Relaxed structures from a DFT study of these cases:
- a single W adatom on monolayer MoS2
- a 2-atom W cluster on monolayer MoS2
- a 3-atom W cluster on monolayer MoS2
- a 4-atom W cluster on monolayer MoS2
- a 5-atom W cluster on monolayer MoS2
- a 6-atom W cluster on monolayer MoS2

They can include metastable forms and reference structures, such as a clean host or a free molecule. Learned potentials proposed many of the starting structures, and made any amorphous part.

A slab (Mo16S32W3), relaxed in r2SCAN+rVV10:
51
Lattice="12.6896 0 0 6.3448 10.9895 0 0 0 21.6" pbc="T T F"
S 1.569 0.929 1.998
S 4.747 0.921 1.972
S 7.92 0.922 1.999
S 11.099 0.919 2.023
S 3.151 3.672 1.998
S 6.345 3.654 1.976
S 9.525 3.659 1.999
S 12.672 3.674 2.021
S 4.75 6.381 1.967
S 7.943 6.403 1.976
S 11.109 6.403 1.996
S 14.27 6.413 2.024
S 6.367 9.18 1.968
S 9.526 9.164 1.975
S 12.682 9.162 2
S 15.854 9.163 2.021
Mo 3.163 0.003 3.536
Mo 6.343 0.001 3.529
Mo 9.499 0.022 3.544
Mo 4.751 2.753 3.534
Mo 7.929 2.76 3.546
Mo 6.348 5.486 3.526
Mo 4.813 8.208 3.522
Mo 7.943 8.242 3.526
Mo 11.093 8.234 3.542
Mo 14.252 8.245 3.547
Mo 11.088 2.754 3.576
Mo 14.264 2.754 3.564
Mo 3.183 5.498 3.563
Mo 9.518 5.494 3.552
Mo 12.673 5.508 3.573
Mo 6.349 10.98 3.563
S 1.592 0.914 5.108
S 4.744 0.925 5.075
S 3.178 3.66 5.107
S 6.335 3.669 5.093
S 9.499 3.673 5.12
S 12.681 3.671 5.124
S 4.79 6.391 5.098
S 7.928 6.413 5.087
S 11.086 6.423 5.121
S 6.38 9.138 5.095
S 9.511 9.161 5.091
S 7.87 0.936 5.173
S 11.105 0.904 5.165
S 14.289 6.416 5.176
S 16.046 9.048 5.184
S 12.642 9.199 5.188
W 14.4 8.471 6.609
W 15.709 10.759 6.637
W 15.489 9.368 8.509

A slab (Mo16S32W3), relaxed in r2SCAN+rVV10:
51
Lattice="12.6896 0 0 6.3448 10.9895 0 0 0 21.6" pbc="T T F"
S 1.588 0.924 1.967
S 4.751 0.922 1.997
S 11.111 0.93 1.983
S 3.155 3.672 1.965
S 6.332 3.67 1.996
S 9.502 3.651 2.027
S 12.662 3.67 1.994
S 4.752 6.406 1.968
S 7.936 6.409 1.979
S 11.091 6.418 1.994
S 14.256 6.43 1.994
S 15.852 9.142 1.98
S 6.352 9.153 1.966
S 9.521 9.154 1.977
S 12.695 9.18 2.026
S 7.928 0.92 2.069
Mo 4.751 2.752 3.523
Mo 14.262 2.752 3.527
Mo 6.345 5.513 3.534
Mo 12.675 5.503 3.549
Mo 15.851 5.503 3.527
Mo 4.765 8.232 3.524
Mo 7.932 8.242 3.537
Mo 11.083 8.253 3.549
Mo 6.358 10.988 3.524
Mo 9.502 10.979 3.531
Mo 6.307 0.025 3.564
Mo 11.101 2.729 3.566
Mo 7.884 2.775 3.561
Mo 9.5 5.51 3.55
Mo 14.29 8.252 3.565
Mo 15.923 10.948 3.559
S 1.583 0.92 5.083
S 11.163 0.898 5.107
S 3.152 3.674 5.068
S 9.502 3.674 5.146
S 12.692 3.666 5.1
S 4.75 6.413 5.083
S 7.919 6.422 5.103
S 11.091 6.42 5.103
S 14.274 6.406 5.1
S 15.904 9.111 5.111
S 6.349 9.156 5.08
S 9.502 9.165 5.104
S 4.701 0.948 5.175
S 6.284 3.702 5.172
S 12.674 9.166 5.153
S 8.239 0.733 5.403
W 6.385 0.223 6.572
W 7.747 2.595 6.574
W 6.862 1.526 8.496

A slab (Mo16S32W3), relaxed in r2SCAN+rVV10:
51
Lattice="12.6896 0 0 6.3448 10.9895 0 0 0 21.6" pbc="T T F"
S 4.684 6.442 1.829
S 8.035 6.442 1.843
S 3.178 3.635 1.942
S 6.356 3.638 1.92
S 11.138 6.408 1.927
S 14.263 6.404 1.928
S 6.359 9.176 1.919
S 9.531 9.176 1.937
S 12.696 9.157 1.929
S 15.871 9.184 1.934
S 1.599 0.92 1.967
S 4.77 0.924 1.963
S 11.121 0.929 1.966
S 7.929 0.954 1.999
S 9.499 3.628 2.016
S 12.692 3.642 1.974
Mo 6.36 5.557 3.274
Mo 3.179 0 3.51
Mo 9.558 -0.001 3.518
Mo 1.605 2.749 3.522
Mo 11.127 2.733 3.548
Mo 4.781 2.787 3.505
Mo 3.169 5.473 3.458
Mo 9.547 5.502 3.482
Mo 12.698 5.491 3.504
Mo 4.785 8.236 3.457
Mo 7.932 8.236 3.461
Mo 11.113 8.235 3.489
Mo 14.285 8.237 3.484
Mo 6.359 10.984 3.515
Mo 12.679 10.961 3.496
Mo 7.857 2.8 3.594
S 7.936 0.849 5.032
S 4.801 6.336 4.977
S 7.876 6.306 4.995
S 11.114 6.416 5.05
S 14.3 6.405 5.035
S 6.359 9.128 5.039
S 9.511 9.134 5.042
S 15.896 9.123 5.033
S 1.602 0.912 5.072
S 4.777 0.939 5.083
S 11.134 0.899 5.091
S 3.257 3.688 5.085
S 9.492 3.711 5.11
S 12.719 3.675 5.089
S 12.697 9.132 5.051
W 6.283 4.37 5.642
W 6.773 2.157 6.613
W 8.095 3.872 7.185
S 5.843 3.801 8.065

A slab (Mo16S32W3, net moment 6 μB), relaxed in PBEsol:
51
Lattice="12.5632 0 0 6.2816 10.8801 0 0 0 21.3849" pbc="T T F"
S 4.723 0.938 1.924
S 7.84 0.937 1.924
S 10.96 6.342 1.924
S 14.166 6.342 1.924
S 9.402 9.041 1.924
S 15.725 9.041 1.924
S 12.563 9.067 1.914
S 1.565 0.91 1.978
S 10.998 0.91 1.978
S 3.148 3.631 1.975
S 6.282 3.632 1.978
S 9.416 3.631 1.975
S 12.563 3.621 1.978
S 4.715 6.344 1.978
S 7.848 6.344 1.978
S 6.282 9.059 1.975
Mo 6.282 0.004 3.478
Mo 1.581 2.726 3.499
Mo 4.713 2.714 3.533
Mo 7.851 2.715 3.533
Mo 10.982 2.726 3.499
Mo 6.282 5.44 3.54
Mo 9.426 5.444 3.533
Mo 15.7 5.444 3.533
Mo 12.563 5.499 3.487
Mo 7.858 8.162 3.533
Mo 10.989 8.158 3.478
Mo 14.137 8.158 3.478
Mo 17.269 8.162 3.533
Mo 6.282 10.868 3.499
Mo 9.473 10.851 3.487
Mo 15.653 10.851 3.487
S 12.563 9.067 5.028
S 4.741 0.886 5.063
S 7.822 0.886 5.063
S 3.134 3.623 5.136
S 6.282 3.621 5.092
S 9.429 3.623 5.136
S 4.706 6.35 5.092
S 7.857 6.35 5.092
S 10.996 6.383 5.063
S 14.131 6.383 5.063
S 6.282 9.075 5.136
S 9.455 9.051 5.063
S 15.671 9.051 5.063
S 1.765 0.794 5.164
S 10.798 0.794 5.164
S 12.563 3.852 5.164
W 12.563 0.281 6.461
W 11.236 2.579 6.461
W 13.89 2.58 6.461

A slab (Mo16S32W3, net moment 6 μB), relaxed in rev-vdW-DF2:
51
Lattice="12.6803 0 0 6.3402 10.9815 0 0 0 21.5842" pbc="T T F"
S 4.764 0.944 1.946
S 7.916 0.944 1.946
S 11.066 6.399 1.946
S 14.295 6.399 1.946
S 9.489 9.129 1.946
S 15.871 9.129 1.946
S 12.681 9.151 1.932
S 1.582 0.917 2.01
S 11.098 0.917 2.01
S 3.176 3.664 1.999
S 6.34 3.664 1.998
S 9.504 3.664 1.999
S 12.68 3.657 2.01
S 4.758 6.404 1.997
S 7.922 6.404 1.997
S 6.34 9.144 1.999
Mo 6.34 0.003 3.506
Mo 1.597 2.752 3.536
Mo 11.083 2.752 3.536
Mo 12.681 5.554 3.523
Mo 11.093 8.235 3.506
Mo 14.268 8.235 3.506
Mo 6.34 10.967 3.536
Mo 9.565 10.95 3.523
Mo 15.796 10.95 3.523
Mo 4.758 2.739 3.564
Mo 7.922 2.739 3.563
Mo 6.34 5.491 3.567
Mo 9.514 5.497 3.563
Mo 15.847 5.496 3.563
Mo 7.932 8.236 3.563
Mo 17.429 8.237 3.563
S 4.792 0.895 5.104
S 7.889 0.895 5.104
S 6.34 3.658 5.132
S 4.753 6.407 5.132
S 7.928 6.407 5.132
S 11.095 6.448 5.104
S 14.266 6.448 5.104
S 9.547 9.13 5.104
S 15.815 9.13 5.104
S 12.68 9.151 5.066
S 1.787 0.798 5.219
S 10.895 0.799 5.216
S 3.167 3.659 5.176
S 9.513 3.659 5.176
S 12.68 3.894 5.219
S 6.34 9.154 5.176
W 12.68 0.297 6.526
W 11.352 2.596 6.526
W 14.007 2.596 6.526

A slab (Mo16S32W3), relaxed in PBEsol:
51
Lattice="12.5632 0 0 6.2816 10.8801 0 0 0 21.3849" pbc="T T F"
S 1.579 0.913 1.928
S 11.009 0.926 1.931
S 3.125 3.636 1.925
S 4.711 6.336 1.929
S 7.859 6.343 1.945
S 15.696 9.044 1.931
S 6.296 9.059 1.927
S 9.429 9.062 1.945
S 4.709 0.91 1.965
S 7.842 0.912 2.02
S 6.278 3.627 1.965
S 9.397 3.612 1.997
S 12.535 3.637 1.955
S 10.978 6.355 1.964
S 14.11 6.366 1.955
S 12.564 9.096 1.996
Mo 6.246 0.031 3.543
Mo 4.703 2.725 3.49
Mo 7.808 2.734 3.544
Mo 10.989 2.699 3.528
Mo 14.12 2.724 3.489
Mo 12.548 5.449 3.517
Mo 15.694 5.449 3.489
Mo 6.285 5.453 3.501
Mo 9.402 5.451 3.521
Mo 4.72 8.15 3.483
Mo 7.855 8.159 3.506
Mo 10.973 8.172 3.521
Mo 14.15 8.174 3.528
Mo 15.77 10.842 3.5
Mo 6.295 10.877 3.483
Mo 9.413 10.871 3.501
S 1.562 0.912 5.049
S 3.117 3.641 5.034
S 4.703 6.351 5.049
S 6.284 9.065 5.047
S 11.043 0.885 5.07
S 9.419 3.629 5.131
S 12.567 3.626 5.066
S 14.136 6.343 5.066
S 7.838 6.354 5.079
S 10.98 6.354 5.077
S 15.747 9.034 5.07
S 9.409 9.076 5.078
S 12.559 9.069 5.13
S 4.643 0.952 5.158
S 6.208 3.663 5.158
S 8.127 0.748 5.279
W 6.342 0.212 6.536
W 7.698 2.561 6.536
W 7.005 1.395 8.47

A slab (Mo16S32W3), relaxed in rev-vdW-DF2:
51
Lattice="12.6803 0 0 6.3402 10.9815 0 0 0 21.5842" pbc="T T F"
S 3.154 3.67 1.948
S 6.353 9.144 1.949
S 1.592 0.922 1.952
S 4.751 0.921 1.986
S 7.918 0.92 2.047
S 11.11 0.933 1.956
S 9.487 3.645 2.02
S 6.334 3.661 1.987
S 12.652 3.67 1.98
S 4.753 6.396 1.952
S 7.932 6.403 1.965
S 11.081 6.414 1.987
S 14.243 6.425 1.979
S 9.516 9.147 1.965
S 15.843 9.13 1.956
S 12.682 9.179 2.018
Mo 4.747 2.75 3.52
Mo 14.252 2.75 3.523
Mo 6.345 5.506 3.531
Mo 12.666 5.499 3.55
Mo 15.84 5.5 3.523
Mo 4.765 8.226 3.516
Mo 7.928 8.235 3.536
Mo 15.92 10.942 3.536
Mo 6.354 10.979 3.516
Mo 9.499 10.971 3.531
Mo 6.301 0.03 3.572
Mo 11.091 2.724 3.562
Mo 7.88 2.764 3.574
Mo 9.489 5.501 3.552
Mo 11.076 8.249 3.552
Mo 14.282 8.25 3.561
S 1.578 0.919 5.09
S 11.151 0.894 5.114
S 3.148 3.673 5.077
S 12.684 3.661 5.109
S 4.748 6.41 5.09
S 7.912 6.416 5.118
S 11.081 6.414 5.117
S 14.267 6.403 5.109
S 6.344 9.149 5.088
S 15.896 9.114 5.114
S 9.496 9.159 5.118
S 4.686 0.957 5.203
S 6.269 3.698 5.207
S 9.505 3.663 5.175
S 12.674 9.155 5.171
S 8.2 0.756 5.329
W 6.398 0.231 6.603
W 7.754 2.578 6.605
W 6.981 1.458 8.552

A slab (Mo16S32W4), relaxed in r2SCAN+rVV10:
52
Lattice="12.6896 0 0 6.3448 10.9895 0 0 0 21.6" pbc="T T F"
S 1.586 0.911 1.997
S 4.762 0.881 1.987
S 7.931 0.902 2.034
S 11.099 0.88 1.988
S 3.15 3.678 1.976
S 6.332 3.672 1.969
S 9.531 3.674 1.969
S 12.713 3.679 1.975
S 4.742 6.439 1.995
S 7.93 6.43 1.995
S 11.123 6.438 1.99
S 14.277 6.434 2.013
S 6.349 9.153 2.012
S 9.516 9.152 2.01
S 12.692 9.17 2.025
S 15.86 9.172 2.028
Mo 4.724 2.726 3.501
Mo 11.138 2.724 3.499
Mo 7.93 2.759 3.53
Mo 14.275 2.751 3.548
Mo 6.339 5.512 3.525
Mo 9.52 5.514 3.523
Mo 6.337 0 3.587
Mo 9.525 0.004 3.59
Mo 12.689 5.498 3.554
Mo 15.862 5.498 3.555
Mo 7.933 8.239 3.555
Mo 11.104 8.249 3.573
Mo 17.447 8.25 3.575
Mo 14.275 8.257 3.583
Mo 6.346 10.985 3.555
Mo 9.514 10.985 3.555
S 6.297 3.653 5.024
S 9.566 3.654 5.021
S 1.586 0.918 5.106
S 4.738 0.928 5.111
S 11.123 0.929 5.114
S 3.182 3.66 5.104
S 12.68 3.66 5.102
S 4.761 6.404 5.107
S 11.1 6.404 5.106
S 14.275 6.408 5.115
S 6.354 9.156 5.127
S 9.509 9.158 5.124
S 12.685 9.157 5.143
S 15.866 9.158 5.144
S 7.931 0.955 5.212
S 7.932 6.279 5.232
W 6.053 3.585 7.326
W 9.815 3.587 7.321
W 7.934 2.201 7.376
W 7.933 4.965 7.391

A slab (Mo16S32W4), relaxed in r2SCAN+rVV10:
52
Lattice="12.6896 0 0 6.3448 10.9895 0 0 0 21.6" pbc="T T F"
S 1.614 0.923 1.99
S 4.77 0.912 2.023
S 7.944 0.907 2.033
S 11.123 0.945 1.956
S 3.19 3.655 2.008
S 6.353 3.654 2.023
S 9.49 3.685 1.988
S 12.704 3.677 1.975
S 4.769 6.389 1.994
S 7.92 6.432 2.025
S 11.089 6.416 1.999
S 14.271 6.393 1.976
S 15.844 9.129 1.955
S 6.347 9.157 2.009
S 9.494 9.159 2.024
S 12.654 9.169 1.986
Mo 12.699 0.027 3.527
Mo 11.096 2.789 3.509
Mo 12.687 5.497 3.544
Mo 14.234 8.227 3.509
Mo 17.425 8.227 3.53
Mo 15.927 10.952 3.504
Mo 3.175 0.004 3.572
Mo 1.588 2.749 3.551
Mo 4.767 2.742 3.579
Mo 7.948 2.761 3.573
Mo 3.172 5.493 3.551
Mo 6.346 5.487 3.574
Mo 9.51 5.503 3.563
Mo 7.916 8.249 3.59
Mo 11.091 8.24 3.562
Mo 12.687 10.963 3.571
S 1.58 0.925 5.112
S 4.768 0.909 5.134
S 8.008 0.874 5.15
S 11.143 0.966 5.084
S 3.166 3.668 5.113
S 6.353 3.657 5.138
S 9.534 3.672 5.118
S 12.68 3.667 5.095
S 4.751 6.414 5.111
S 7.927 6.409 5.135
S 11.104 6.409 5.112
S 14.269 6.417 5.095
S 12.687 9.135 5.115
S 15.834 9.102 5.09
S 9.515 9.159 5.13
S 6.279 9.199 5.152
W 11.036 0.71 7.401
W 15.993 9.345 7.404
W 8.71 0.495 7.471
W 5.618 9.569 7.529

A slab (Mo16S32W4), relaxed in r2SCAN+rVV10:
52
Lattice="12.6896 0 0 6.3448 10.9895 0 0 0 21.6" pbc="T T F"
S 11.12 0.923 1.931
S 1.611 0.921 2.005
S 4.745 0.919 2.005
S 7.888 0.936 1.968
S 3.181 3.661 2.027
S 6.335 3.667 2.024
S 9.474 3.696 1.971
S 12.746 3.683 1.97
S 4.767 6.398 2.025
S 7.929 6.403 2.007
S 11.104 6.409 2.001
S 14.29 6.414 2.014
S 6.349 9.134 1.998
S 12.69 9.143 1.994
S 15.874 9.114 1.999
S 9.529 9.156 1.994
Mo 9.491 0.009 3.476
Mo 11.102 2.804 3.458
Mo 7.951 8.238 3.54
Mo 6.363 10.983 3.49
Mo 12.672 10.968 3.537
Mo 1.587 2.745 3.577
Mo 4.76 2.739 3.582
Mo 7.933 2.745 3.563
Mo 3.176 5.494 3.583
Mo 6.351 5.493 3.583
Mo 9.518 5.5 3.561
Mo 12.697 5.499 3.555
Mo 4.776 8.234 3.583
Mo 11.107 8.237 3.558
Mo 14.264 8.242 3.563
Mo 9.521 10.971 3.556
S 11.007 0.991 4.983
S 4.758 0.895 5.121
S 7.931 0.884 5.11
S 9.548 3.646 5.134
S 3.171 3.66 5.135
S 6.355 3.653 5.132
S 12.662 3.658 5.101
S 4.762 6.404 5.14
S 7.942 6.422 5.124
S 11.109 6.412 5.112
S 14.271 6.415 5.127
S 9.522 9.146 5.119
S 12.681 9.153 5.12
S 15.882 9.206 5.145
S 1.569 0.908 5.189
S 6.342 9.153 5.169
W 12.308 0.133 6.563
W 10.602 1.909 7.053
W 16.538 10.132 7.318
W 8.614 0.806 7.439

A slab (Mo16S32W4), relaxed in r2SCAN+rVV10:
52
Lattice="12.6896 0 0 6.3448 10.9895 0 0 0 21.6" pbc="T T F"
S 1.575 0.913 2.016
S 4.745 0.912 1.983
S 7.941 0.919 1.988
S 11.102 0.916 2.022
S 3.157 3.629 1.964
S 12.687 3.642 2.013
S 6.345 3.663 1.98
S 9.52 3.652 1.988
S 4.781 6.442 1.964
S 7.927 6.425 1.982
S 11.091 6.414 1.993
S 14.255 6.423 2.006
S 6.342 9.169 2.015
S 9.515 9.16 2.002
S 12.68 9.167 1.993
S 15.879 9.171 2.013
Mo 6.347 0.026 3.536
Mo 4.753 2.743 3.533
Mo 7.929 2.749 3.547
Mo 3.213 5.472 3.493
Mo 6.346 5.502 3.533
Mo 9.496 5.479 3.536
Mo 12.663 5.469 3.529
Mo 11.115 8.235 3.545
Mo 14.285 8.278 3.53
Mo 3.171 0.002 3.558
Mo 9.503 0.009 3.572
Mo 12.686 0.002 3.579
Mo 1.59 2.745 3.566
Mo 11.088 2.755 3.572
Mo 4.762 8.239 3.565
Mo 7.929 8.242 3.558
S 1.594 0.916 5.125
S 4.76 0.928 5.101
S 7.911 0.931 5.114
S 11.089 0.924 5.126
S 3.191 3.669 5.093
S 6.336 3.669 5.086
S 9.495 3.673 5.115
S 4.763 6.392 5.093
S 7.922 6.403 5.1
S 11.079 6.393 5.126
S 6.348 9.151 5.125
S 9.524 9.154 5.106
S 12.691 9.188 5.126
S 12.667 3.652 5.196
S 14.42 6.328 5.163
S 15.86 9.184 5.196
W 12.782 5.656 6.607
W 14.182 8.082 6.609
W 12.216 7.6 8.084
W 14.14 6.489 8.502

A slab (Mo16S32W4, net moment 2 μB), relaxed in r2SCAN+rVV10:
52
Lattice="12.6896 0 0 6.3448 10.9895 0 0 0 21.6" pbc="T T F"
S 15.956 9.075 1.647
S 11.243 0.981 1.747
S 7.905 0.931 1.828
S 14.284 6.279 1.779
S 1.646 0.874 1.899
S 3.213 3.633 1.888
S 6.401 3.639 1.934
S 12.723 3.636 1.885
S 9.525 3.669 1.943
S 4.82 6.361 1.873
S 7.991 6.399 1.94
S 11.113 6.418 1.938
S 6.425 9.124 1.878
S 12.687 9.182 1.852
S 4.805 0.876 1.958
S 9.586 9.129 1.952
Mo 15.952 10.956 3.114
Mo 14.33 8.202 3.175
Mo 1.618 2.719 3.446
Mo 4.797 2.741 3.449
Mo 11.126 2.726 3.426
Mo 3.199 5.49 3.419
Mo 12.703 5.47 3.427
Mo 4.782 8.22 3.373
Mo 6.356 10.964 3.416
Mo 7.977 2.67 3.482
Mo 6.4 5.499 3.475
Mo 9.539 5.494 3.516
Mo 7.98 8.226 3.492
Mo 11.212 8.246 3.501
Mo 9.529 10.939 3.495
Mo 12.824 10.932 3.508
S 10.987 0.869 4.906
S 14.24 6.529 4.91
S 15.754 9.219 4.898
S 1.565 0.886 5.007
S 4.776 0.921 4.999
S 6.37 3.637 5.041
S 12.716 3.64 4.982
S 3.183 3.677 4.99
S 4.764 6.434 4.978
S 11.189 6.423 5.049
S 6.327 9.144 4.979
S 9.527 3.594 5.089
S 7.958 6.412 5.062
S 9.601 9.129 5.056
W 8.414 0.434 5.366
W 13.38 9.062 5.515
W 6.265 0.282 6.63
W 7.734 2.533 6.601
S 12.346 9.15 7.566
S 6.812 1.717 8.493

A slab (Mo16S32W4), relaxed in PBEsol:
52
Lattice="12.5632 0 0 6.2816 10.8801 0 0 0 21.3849" pbc="T T F"
S 7.803 0.932 1.915
S 11.016 0.911 1.893
S 12.62 3.65 1.932
S 9.378 3.662 1.934
S 1.596 0.919 1.961
S 4.7 0.913 1.964
S 3.15 3.627 1.99
S 6.272 3.635 1.988
S 4.718 6.34 1.994
S 7.847 6.34 1.974
S 10.993 6.345 1.966
S 14.144 6.346 1.977
S 6.279 9.041 1.965
S 12.558 9.049 1.952
S 15.714 9.015 1.955
S 9.431 9.064 1.954
Mo 9.386 0.004 3.426
Mo 10.998 2.778 3.422
Mo 4.713 2.712 3.546
Mo 7.859 2.713 3.527
Mo 14.13 2.721 3.54
Mo 3.141 5.441 3.55
Mo 9.423 5.447 3.528
Mo 12.567 5.443 3.526
Mo 7.869 8.158 3.51
Mo 10.992 8.157 3.524
Mo 14.12 8.159 3.522
Mo 6.312 10.873 3.461
Mo 9.425 10.862 3.516
Mo 12.552 10.854 3.494
Mo 6.288 5.442 3.553
Mo 4.721 8.159 3.559
S 10.902 0.956 4.911
S 4.716 0.881 5.08
S 7.874 0.865 5.061
S 3.139 3.624 5.101
S 6.293 3.613 5.098
S 9.456 3.604 5.108
S 12.53 3.615 5.083
S 4.711 6.341 5.113
S 7.864 6.361 5.096
S 10.997 6.351 5.085
S 14.126 6.356 5.097
S 6.281 9.055 5.143
S 9.424 9.061 5.089
S 12.555 9.062 5.087
S 15.716 9.131 5.133
S 1.57 0.907 5.16
W 12.227 0.149 6.495
W 10.527 1.975 6.918
W 16.376 10.083 7.268
W 8.544 0.869 7.381

A slab (Mo16S32W4), relaxed in rev-vdW-DF2:
52
Lattice="12.6803 0 0 6.3402 10.9815 0 0 0 21.5842" pbc="T T F"
S 11.114 0.918 1.926
S 12.738 3.681 1.949
S 1.608 0.922 1.991
S 4.744 0.918 1.991
S 7.886 0.93 1.951
S 3.18 3.657 2.013
S 6.332 3.664 2.014
S 9.467 3.692 1.955
S 4.763 6.397 2.013
S 7.919 6.4 1.994
S 11.092 6.404 1.982
S 14.28 6.409 1.992
S 6.342 9.132 1.989
S 12.675 9.136 1.971
S 15.857 9.113 1.98
S 9.515 9.152 1.977
Mo 9.484 0.006 3.48
Mo 11.1 2.806 3.455
Mo 12.686 5.495 3.547
Mo 7.943 8.232 3.543
Mo 11.093 8.232 3.55
Mo 6.365 10.975 3.503
Mo 12.667 10.952 3.529
Mo 4.758 2.736 3.58
Mo 7.934 2.737 3.562
Mo 14.263 2.745 3.573
Mo 3.171 5.491 3.577
Mo 6.346 5.491 3.584
Mo 9.509 5.497 3.557
Mo 4.765 8.236 3.583
Mo 14.248 8.235 3.55
Mo 9.513 10.964 3.553
S 11.004 0.994 4.984
S 4.76 0.89 5.127
S 7.941 0.875 5.117
S 6.353 3.647 5.141
S 9.546 3.643 5.141
S 3.168 3.659 5.143
S 12.653 3.66 5.114
S 7.937 6.417 5.137
S 11.102 6.409 5.119
S 14.258 6.412 5.133
S 9.515 9.141 5.13
S 12.667 9.141 5.128
S 1.579 0.914 5.203
S 4.753 6.403 5.151
S 6.336 9.139 5.18
S 15.865 9.199 5.172
W 12.311 0.137 6.592
W 10.606 1.932 7.076
W 16.529 10.129 7.344
W 8.616 0.814 7.474

A slab (Mo16S32W4), relaxed in PBEsol:
52
Lattice="12.5632 0 0 6.2816 10.8801 0 0 0 21.3849" pbc="T T F"
S 4.699 0.9 1.942
S 7.862 0.91 1.949
S 3.124 3.59 1.923
S 6.284 3.626 1.941
S 9.425 3.617 1.95
S 4.735 6.379 1.923
S 7.851 6.361 1.943
S 1.559 0.904 1.975
S 10.992 0.908 1.983
S 12.56 3.609 1.975
S 10.984 6.349 1.959
S 14.107 6.362 1.976
S 6.278 9.078 1.975
S 9.423 9.067 1.962
S 12.557 9.073 1.959
S 15.718 9.078 1.974
Mo 3.14 0.002 3.52
Mo 6.284 0.024 3.503
Mo 9.406 0.008 3.535
Mo 12.56 0.002 3.541
Mo 1.574 2.719 3.528
Mo 4.706 2.715 3.495
Mo 7.85 2.721 3.513
Mo 10.978 2.73 3.536
Mo 3.184 5.415 3.455
Mo 6.283 5.448 3.495
Mo 9.403 5.426 3.503
Mo 12.534 5.414 3.504
Mo 4.713 8.157 3.528
Mo 7.85 8.16 3.52
Mo 11.005 8.153 3.513
Mo 14.142 8.198 3.504
S 1.579 0.907 5.09
S 4.712 0.919 5.066
S 7.832 0.919 5.084
S 10.979 0.915 5.091
S 3.159 3.632 5.06
S 6.271 3.633 5.053
S 9.402 3.638 5.085
S 4.715 6.328 5.06
S 7.841 6.34 5.067
S 10.96 6.335 5.101
S 14.285 6.26 5.115
S 6.286 9.06 5.09
S 9.427 9.064 5.072
S 12.558 9.1 5.101
S 12.541 3.605 5.163
S 15.711 9.097 5.162
W 12.656 5.583 6.562
W 14.057 8.008 6.563
W 12.092 7.524 8.049
W 14.021 6.41 8.452

A slab (Mo16S32W4), relaxed in rev-vdW-DF2:
52
Lattice="12.6803 0 0 6.3402 10.9815 0 0 0 21.5842" pbc="T T F"
S 3.155 3.625 1.947
S 4.778 6.437 1.947
S 1.573 0.913 1.999
S 4.742 0.909 1.966
S 7.936 0.918 1.972
S 11.093 0.916 2.008
S 9.513 3.65 1.973
S 12.677 3.642 1.999
S 6.342 3.659 1.965
S 7.924 6.42 1.966
S 11.085 6.407 1.98
S 14.241 6.42 1.997
S 6.336 9.163 1.999
S 9.508 9.152 1.985
S 12.674 9.159 1.98
S 15.865 9.163 1.999
Mo 6.342 0.025 3.533
Mo 4.75 2.74 3.528
Mo 7.923 2.746 3.545
Mo 3.214 5.466 3.488
Mo 6.343 5.498 3.528
Mo 9.489 5.476 3.534
Mo 12.652 5.465 3.535
Mo 11.107 8.229 3.542
Mo 14.274 8.274 3.535
Mo 3.169 0.002 3.553
Mo 9.494 0.008 3.57
Mo 12.677 0.002 3.576
Mo 1.589 2.745 3.561
Mo 11.08 2.755 3.57
Mo 4.758 8.233 3.561
Mo 7.923 8.236 3.554
S 1.593 0.916 5.134
S 4.756 0.927 5.109
S 7.905 0.929 5.125
S 11.081 0.924 5.135
S 3.19 3.664 5.1
S 6.33 3.666 5.095
S 9.488 3.671 5.126
S 4.762 6.387 5.1
S 7.915 6.399 5.11
S 11.065 6.394 5.138
S 6.343 9.144 5.134
S 9.516 9.148 5.114
S 12.675 9.184 5.138
S 12.658 3.643 5.209
S 14.411 6.322 5.162
S 15.854 9.179 5.209
W 12.774 5.644 6.631
W 14.179 8.079 6.63
W 12.21 7.592 8.129
W 14.156 6.471 8.525

A slab (Mo16S32W5), relaxed in r2SCAN+rVV10:
53
Lattice="12.6896 0 0 6.3448 10.9895 0 0 0 21.6" pbc="T T F"
S 1.59 0.937 2.014
S 4.775 0.917 1.979
S 7.916 0.917 1.982
S 11.065 0.939 1.975
S 3.174 3.677 1.99
S 6.379 3.678 1.969
S 9.531 3.679 2.001
S 4.763 6.409 1.964
S 7.958 6.416 2.006
S 11.126 6.407 2.037
S 14.249 6.412 2.003
S 6.352 9.13 1.953
S 9.536 9.133 2.019
S 12.678 9.143 2.007
S 15.836 9.155 1.973
S 12.713 3.667 2.051
Mo 7.943 2.748 3.545
Mo 4.79 2.758 3.506
Mo 6.353 5.503 3.537
Mo 15.862 5.535 3.535
Mo 17.436 8.237 3.517
Mo 9.546 10.98 3.525
Mo 12.686 10.972 3.541
Mo 15.833 10.982 3.53
Mo 18.985 10.953 3.475
Mo 1.62 2.764 3.581
Mo 11.095 2.76 3.559
Mo 9.526 5.495 3.578
Mo 12.7 5.497 3.603
Mo 7.924 8.243 3.562
Mo 11.117 8.235 3.586
Mo 14.27 8.241 3.559
S 1.506 0.73 5.146
S 7.917 0.91 5.098
S 11.072 0.915 5.109
S 3.285 3.737 5.08
S 6.365 3.668 5.084
S 9.515 3.663 5.125
S 4.768 6.433 5.086
S 7.923 6.411 5.112
S 14.296 6.427 5.132
S 6.299 9.153 5.079
S 12.7 9.166 5.13
S 15.861 9.158 5.089
S 4.731 0.952 5.163
S 12.665 3.651 5.219
S 11.105 6.411 5.156
S 9.493 9.176 5.188
W 2.167 2.364 6.642
W 12.65 0.868 6.992
W 8.723 10.686 7.071
W 4.137 1.118 7.44
W 12.744 3.08 7.565
